Relaxed surfaces of CuScSe2 (I-42d)

Miller indices refer to the conventional cell with roughly a = 5.8 Å, c = 11.2 Å. A slab's termination, or an adsorbate's site, needn't be the most stable one. Unless it was free, the lattice is the bulk crystal's, which may come from another functional.

A (103) slab (16 Cu, 16 Sc and 32 Se atoms), relaxed in r2SCAN+rVV10 with the first 22 atoms held:
64
Lattice="10.7618 0 0 3.0134 10.9836 0 0 0 27.8368" pbc="T T F"
Se 7.363 2.409 11.826
Se 8.869 7.901 11.826
Cu 8.824 0.532 12.301
Cu 10.33 6.023 12.301
Se 0.343 1.253 12.706
Se 1.849 6.744 12.706
Cu 3.443 4.961 13.11
Cu 4.95 10.452 13.11
Se 4.151 0.338 13.585
Se 5.657 5.829 13.585
Sc 7.317 3.898 13.918
Sc 8.824 9.389 13.918
Se 9.664 4.86 14.323
Se 11.171 10.352 14.323
Sc 11.191 2.835 14.727
Sc 12.698 8.327 14.727
Se 2.842 3.649 15.06
Se 4.349 9.141 15.06
Cu 4.304 1.772 15.536
Cu 5.81 7.264 15.536
Se 6.584 2.493 15.94
Se 8.091 7.985 15.94
Se 10.288 8.766 7.836
Se 8.058 2.152 8.007
Sc 11.958 10.737 8.444
Se 0.675 0.731 8.682
Se 2.761 7.059 8.95
Sc 5.973 2.892 9.171
Se 6.585 5.431 9.152
Se 4.895 0.43 9.392
Cu 5.612 10.89 9.695
Cu 4.297 5.497 9.77
Sc 11.027 7.306 9.832
Cu 8.376 3.741 9.852
Cu 9.316 9.555 9.921
Se 10.469 4.723 10.215
Sc 0.996 2.5 10.516
Se 11.758 9.791 10.79
Se 3.429 3.587 10.904
Sc 3.119 8.343 11.085
Se 5.541 9.057 11.201
Sc 6.58 6.76 11.389
Sc 4.875 1.599 11.67
Cu 7.773 0.353 16.384
Cu 9.627 6.151 16.398
Se 10.194 1.466 16.677
Se 11.808 7.148 16.796
Sc 2.689 5.151 17.237
Sc 4.346 10.696 17.206
Se 5.099 5.968 17.375
Se 3.74 0.615 17.592
Cu 11.046 3.192 18.03
Cu 12.215 9.188 17.962
Sc 8.218 9.525 18.088
Sc 7.792 2.401 18.258
Se 9.14 4.697 18.259
Se 10.491 10.69 18.64
Cu 5.195 7.981 18.669
Cu 4.181 2.665 18.815
Sc 6.934 5.627 19.134
Se 3.463 9.468 19.141
Se 2.149 3.795 19.243
Se 7.216 8.074 19.935
Se 6.139 3.292 19.977
